Relaxed point defects in Mo6GaNi3N2 (C2)

Each is one defect in a periodic cell, named by the atoms that it adds and removes. Nearby atoms may have rearranged, and its site needn't be the most stable one. Unless it was free, the lattice is the bulk crystal's, which may come from another functional.

One N vacancy (Ga12Mo72N23Ni36), relaxed in r2SCAN:
143
Lattice="9.4037 0 0.0011 9.4037 9.4103 0.0011 18.7749 0 20.0357" pbc="T T T"
Mo 4.702 0.744 0.001
N 14.106 4.783 0.002
Mo 9.404 5.464 0.001
Ga 8.202 3.047 0.454
Ga 12.9 7.767 0.473
Mo 7.552 0.341 0.558
Mo 12.144 5.084 0.593
Mo 10.148 7.951 1.14
Mo 5.458 3.184 1.19
Ga 16.982 6.995 1.342
Ga 12.279 2.266 1.352
Mo 9.829 1.127 1.671
N 5.898 1.18 1.688
N 10.552 5.912 1.697
Mo 14.549 5.827 1.807
Ni 7.576 4.703 2.103
Ni 12.28 9.402 2.112
Mo 10.179 3.912 2.243
Mo 14.878 8.615 2.237
Mo 7.375 2.014 2.909
Mo 12.058 6.732 2.933
Ga 12.925 4.085 3.115
Ga 17.653 8.8 3.093
Mo 14.14 1.603 3.444
N 9.373 2.336 3.389
N 14.078 7.069 3.413
Mo 18.843 6.308 3.46
Ni 15.271 4.081 3.758
Ni 19.973 8.789 3.757
Mo 11.345 1.963 3.944
Mo 16.057 6.676 3.953
Mo 8.575 3.887 4.556
Mo 13.256 8.598 4.553
Ni 6.496 0.001 4.657
Ni 11.188 4.708 4.667
N 12.91 1.174 5.068
Mo 8.937 1.253 5.131
N 17.613 5.873 5.078
Mo 13.637 5.954 5.134
Ni 15.882 2.354 5.423
Ni 20.582 7.064 5.43
Mo 13.271 3.138 5.622
Mo 17.973 7.847 5.62
Mo 11.38 0.337 6.223
Mo 16.085 5.036 6.22
Ni 10.571 2.987 6.326
Ni 15.272 7.696 6.328
Mo 14.077 0.702 6.736
N 14.086 4.696 6.725
Mo 18.775 5.407 6.744
N 18.788 9.403 6.724
Ni 17.618 2.969 7.094
Ni 22.319 7.677 7.094
Mo 7.391 0.353 7.217
Mo 12.092 5.06 7.217
Mo 14.916 3.168 7.877
Mo 19.617 7.875 7.88
Ni 12.28 2.341 7.985
Ni 16.983 7.047 7.987
Mo 9.856 1.165 8.376
N 15.266 1.167 8.37
Mo 14.558 5.872 8.375
N 19.97 5.875 8.373
Ni 16.988 4.693 8.749
Ni 21.691 9.399 8.75
Mo 19.61 3.879 8.87
Mo 24.31 8.584 8.87
Mo 16.795 1.991 9.517
Mo 21.498 6.699 9.518
Ni 22.317 4.069 9.634
Ni 27.019 8.774 9.634
Mo 14.089 1.633 10.018
N 18.791 2.349 10.019
Mo 18.791 6.337 10.019
N 23.493 7.053 10.019
Ni 15.265 4.069 10.404
Ni 19.967 8.774 10.405
Mo 20.787 1.991 10.521
Mo 25.488 6.699 10.521
Mo 17.972 3.879 11.168
Mo 22.676 8.584 11.168
Ni 20.594 4.693 11.289
Ni 25.295 9.399 11.289
N 12.912 1.167 11.666
Mo 18.323 1.165 11.661
N 17.612 5.875 11.665
Mo 23.024 5.872 11.663
Ni 15.899 2.341 12.052
Ni 20.6 7.047 12.051
Mo 22.666 3.168 12.161
Mo 27.369 7.875 12.159
Mo 20.788 0.353 12.82
Mo 25.49 5.06 12.821
Ni 19.965 2.969 12.943
Ni 24.667 7.677 12.945
Mo 14.101 0.702 13.301
N 23.497 4.696 13.313
Mo 18.807 5.407 13.294
N 28.198 9.403 13.315
Ni 17.608 2.987 13.711
Ni 22.311 7.696 13.71
Mo 16.799 0.337 13.814
Mo 21.498 5.036 13.818
Mo 24.311 3.138 14.416
Mo 29.013 7.847 14.419
Ni 21.7 2.354 14.615
Ni 26.404 7.064 14.609
Mo 19.242 1.253 14.905
Mo 23.945 5.954 14.904
N 15.269 1.174 14.968
N 19.97 5.873 14.96
Ni 21.683 0.001 15.38
Ni 26.394 4.708 15.37
Mo 19.603 3.887 15.48
Mo 24.327 8.598 15.485
Mo 26.237 1.963 16.094
Mo 30.929 6.676 16.085
Ni 22.311 4.081 16.28
Ni 27.013 8.789 16.282
Mo 23.442 1.603 16.594
N 18.806 2.336 16.648
Mo 28.143 6.308 16.579
N 23.504 7.069 16.625
Ga 24.657 4.085 16.923
Ga 29.333 8.8 16.946
Mo 20.803 2.014 17.128
Mo 25.525 6.732 17.105
Mo 27.403 3.912 17.794
Mo 32.108 8.615 17.802
Ni 30.007 4.703 17.935
Ni 34.707 9.402 17.927
Mo 23.034 5.827 18.23
N 22.28 1.18 18.348
N 27.03 5.912 18.341
Mo 18.349 1.127 18.365
Ga 25.304 2.266 18.685
Ga 30.004 6.995 18.697
Mo 22.721 3.184 18.847
Mo 27.434 7.951 18.898
Mo 25.438 5.084 19.445
Mo 20.627 0.341 19.479
Ga 29.381 3.047 19.584
Ga 34.086 7.767 19.566
